Relaxed point defects in CuCdAlS3 (Cm)

Each is one defect in a periodic cell, named by the atoms that it adds and removes. Nearby atoms may have rearranged, and its site needn't be the most stable one. Unless it was free, the lattice is the bulk crystal's, which may come from another functional.

V in place of one Al atom (Al7Cd8Cu8S24V, charge +2), relaxed in r2SCAN:
48
Lattice="2.3575 7.668 -5.0035 2.3575 -7.668 -5.0035 -10.4536 0 -4.975" pbc="T T T"
S -2.957 -1.939 -11.972
S -2.959 1.935 -11.973
Al -5.206 -1.92 -11.856
Al -5.208 1.913 -11.858
S -5.864 -3.817 -10.682
S -5.847 -0.004 -10.711
S -5.864 3.811 -10.685
Cu -1.683 -1.914 -10.012
Cu -8.055 -0.003 -9.998
Cu -1.69 1.911 -10.012
S -8.537 -5.734 -8.862
S -2.126 -3.841 -8.859
S -2.141 -0.002 -8.852
S -2.128 3.838 -8.86
S -8.536 5.723 -8.859
S -8.527 -1.901 -8.827
S -8.527 1.894 -8.825
Cd -4.632 -0.001 -8.457
Cd -4.616 -3.792 -8.439
Cd 1.82 -1.91 -8.402
Cd 1.819 1.906 -8.406
Cd -4.619 3.789 -8.438
Al -1.166 -3.791 -6.858
S 1.067 -3.846 -6.949
S -5.339 -1.891 -6.92
Al -1.156 -0.002 -6.857
S 1.079 -0.002 -6.939
S -5.339 1.887 -6.918
Al -1.165 3.787 -6.86
S 1.068 3.841 -6.95
Al -7.58 -1.933 -6.818
Al -7.581 1.927 -6.816
S -1.84 -5.743 -5.709
S -1.816 -1.9 -5.675
S -8.232 -0.003 -5.682
S -1.814 1.897 -5.676
S -1.836 5.738 -5.706
Cu 2.354 -3.802 -5.031
Cu -4.065 -1.9 -5.003
Cu -4.063 1.9 -5.002
Cu 2.354 3.792 -5.033
S -4.382 0 -3.784
Cd -0.523 -1.957 -3.447
Cd -7.018 -0.002 -3.427
Cd -0.522 1.953 -3.446
S -1.374 -0.003 -1.895
V -3.56 -0.003 -1.774
Cu -0.02 -0.007 -0.02

V in place of one Al atom (Al7Cd8Cu8S24V, atomic moments summing to 1.8 μB), loosely relaxed in r2SCAN:
48
Lattice="2.3575 7.668 -5.0035 2.3575 -7.668 -5.0035 -10.4536 0 -4.975" pbc="T T T"
S -2.982 -1.918 -11.943
S -2.981 1.912 -11.944
Al -5.219 -1.918 -11.842
Al -5.219 1.911 -11.842
S -5.857 -3.837 -10.681
S -5.858 -0.003 -10.678
S -5.855 3.831 -10.68
Cu -1.69 -1.934 -10.002
Cu -1.692 1.929 -10.004
S -2.127 -0.003 -8.854
S -8.534 -5.758 -8.838
S -2.138 -3.839 -8.843
S -8.529 -1.922 -8.841
S -8.528 1.916 -8.841
S -2.139 3.834 -8.845
S -8.534 5.754 -8.839
Cd -4.609 -3.841 -8.425
Cd 1.801 -1.927 -8.442
Cd -4.596 -0.003 -8.432
Cd 1.801 1.925 -8.441
Cd -4.609 3.835 -8.424
S 1.079 -0.002 -6.959
S 1.073 -3.83 -6.948
S -5.337 -1.917 -6.945
Al -1.158 -0.002 -6.853
S -5.337 1.911 -6.944
S 1.073 3.827 -6.947
Al -1.166 -3.803 -6.841
Al -7.575 -1.922 -6.84
Al -7.575 1.916 -6.839
Al -1.166 3.798 -6.843
S -1.839 -5.663 -5.657
S -1.813 -1.899 -5.683
S -8.207 -0.003 -5.687
S -1.813 1.895 -5.682
S -1.838 5.657 -5.657
Cu 2.362 -3.841 -5.023
Cu -4.067 -1.918 -5.009
Cu 2.361 -0.003 -5.025
Cu -4.065 1.914 -5.007
Cu 2.365 3.837 -5.021
S -4.489 -0.002 -3.885
Cd -0.544 -1.926 -3.429
Cd -6.965 -0.003 -3.425
Cd -0.543 1.923 -3.429
S -1.26 -0.002 -1.967
V -3.569 -0.003 -1.796
Cu 0.004 -0.001 -0.042

V in place of one Al atom (Al7Cd8Cu8S24V, charge -2, atomic moments summing to 3 μB), loosely relaxed in r2SCAN:
48
Lattice="2.3575 7.668 -5.0035 2.3575 -7.668 -5.0035 -10.4536 0 -4.975" pbc="T T T"
S -2.998 -1.878 -11.958
S -3 1.875 -11.958
Al -5.227 -1.919 -11.854
Al -5.229 1.913 -11.852
V 1.127 -0.004 -11.379
S -5.857 -3.833 -10.674
S -5.879 -0.004 -10.668
S -5.856 3.83 -10.675
Cu -1.683 -1.929 -10.051
Cu -1.685 1.928 -10.054
Cu -8.094 -0.001 -9.883
S -8.489 -5.734 -8.858
S -2.157 -3.821 -8.878
S -2.047 0 -8.853
S -2.157 3.818 -8.876
S -8.489 5.73 -8.86
S -8.556 -1.954 -8.809
S -8.554 1.951 -8.805
Cd 1.808 -1.633 -8.654
Cd 1.808 1.622 -8.656
Cd -4.599 -3.86 -8.393
Cd -4.532 -0.002 -8.438
Cd -4.6 3.856 -8.395
S 1.087 -3.687 -7.068
S 1.088 3.68 -7.069
S -5.323 1.904 -6.952
Al -1.15 -3.711 -6.886
S -5.322 -1.908 -6.949
Al -1.149 3.703 -6.886
Al -7.564 -1.918 -6.838
Al -1.155 -0.002 -6.792
S 1.062 -0.004 -6.801
Al -7.563 1.913 -6.834
S -1.874 -5.452 -5.715
S -1.862 -1.867 -5.689
S -8.163 -0.003 -5.669
S -1.863 1.862 -5.687
S -1.874 5.444 -5.715
Cu 2.318 -3.818 -5.109
Cu 2.319 3.814 -5.11
Cu -10.414 -0.002 -5.019
Cu -4.106 1.849 -4.954
Cu -4.1 -1.854 -4.949
S -4.395 -0.001 -3.703
Cd -0.633 -1.917 -3.388
Cd -6.818 -0.002 -3.448
Cd -0.632 1.908 -3.387
S -1.26 -0.005 -1.924

V in place of one Al atom (Al7Cd8Cu8S24V, charge -1, atomic moments summing to 2.5 μB), loosely relaxed in r2SCAN:
48
Lattice="2.3575 7.668 -5.0035 2.3575 -7.668 -5.0035 -10.4536 0 -4.975" pbc="T T T"
S -2.988 -1.901 -11.945
S -2.987 1.896 -11.942
Al -5.218 -1.921 -11.84
Al -5.216 1.916 -11.838
V 1.065 -0.006 -11.612
S -5.852 -3.847 -10.685
S -5.857 -0.003 -10.674
S -5.853 3.842 -10.685
Cu -1.689 -1.947 -10.014
Cu -1.677 1.942 -10.015
S -8.543 -1.92 -8.853
S -2.109 -0.002 -8.875
S -8.545 1.916 -8.853
S -8.52 -5.762 -8.833
S -2.136 -3.85 -8.85
S -2.135 3.842 -8.849
S -8.522 5.758 -8.834
Cd 1.804 -1.959 -8.471
Cd 1.807 1.955 -8.467
Cd -4.594 -3.863 -8.422
Cd -4.573 -0.003 -8.43
Cd -4.593 3.859 -8.423
S -5.337 -1.927 -6.968
S 1.092 -0.002 -7
S -5.337 1.923 -6.97
S 1.077 -3.826 -6.948
Al -7.574 -1.913 -6.86
Al -1.149 -0.004 -6.864
Al -7.574 1.908 -6.86
S 1.077 3.823 -6.948
Al -1.165 -3.748 -6.844
Al -1.165 3.742 -6.843
S -1.817 -1.859 -5.686
S -8.2 -0.002 -5.696
S -1.815 1.852 -5.687
S -1.834 -5.518 -5.632
S -1.841 5.509 -5.632
Cu 2.364 -3.844 -5.023
Cu -4.083 -1.888 -5.011
Cu 2.351 -0.002 -5.05
Cu -4.081 1.883 -5.017
Cu 2.362 3.839 -5.022
S -4.477 -0.001 -3.844
Cd -0.577 -1.88 -3.405
Cd -6.906 -0.002 -3.449
Cd -0.579 1.877 -3.404
S -1.274 -0.002 -1.941
Cu 0.009 -0.001 -0.053

V in place of one Al atom (Al7Cd8Cu8S24V, charge +1, atomic moments summing to 0.9 μB), loosely relaxed in r2SCAN:
48
Lattice="2.3575 7.668 -5.0035 2.3575 -7.668 -5.0035 -10.4536 0 -4.975" pbc="T T T"
S -2.968 -1.928 -11.955
S -2.969 1.923 -11.952
Al -5.21 -1.92 -11.842
Al -5.209 1.912 -11.843
S -5.861 -3.829 -10.678
S -5.855 -0.004 -10.692
S -5.861 3.82 -10.679
Cu -1.686 -1.929 -10.011
Cu -8.075 -0.005 -9.99
Cu -1.682 1.921 -10.009
S -2.139 -0.004 -8.854
S -8.535 -5.746 -8.841
S -2.128 -3.844 -8.846
S -8.532 -1.917 -8.831
S -8.529 1.909 -8.832
S -2.125 3.84 -8.85
S -8.534 5.739 -8.841
Cd -4.61 -3.821 -8.428
Cd 1.805 -1.915 -8.434
Cd -4.614 -0.003 -8.443
Cd 1.806 1.914 -8.425
Cd -4.606 3.817 -8.43
S 1.079 -3.841 -6.96
S 1.076 3.839 -6.954
S -5.343 -1.906 -6.938
Al -1.155 -0.003 -6.861
S 1.082 -0.003 -6.947
S -5.341 1.902 -6.939
Al -1.158 -3.803 -6.845
Al -7.582 -1.925 -6.824
Al -7.581 1.918 -6.824
Al -1.16 3.799 -6.845
S -1.824 -5.687 -5.672
S -1.812 -1.899 -5.686
S -8.223 -0.004 -5.681
S -1.813 1.893 -5.686
S -1.832 5.684 -5.679
Cu 2.353 -3.824 -5.029
Cu -4.073 -1.911 -5.011
Cu -4.073 1.913 -5.014
Cu 2.354 3.816 -5.026
S -4.479 0 -3.847
Cd -0.54 -1.934 -3.445
Cd -6.996 0 -3.423
Cd -0.538 1.927 -3.446
S -1.288 -0.002 -1.932
V -3.547 0 -1.799
Cu -0.022 -0.003 -0.023
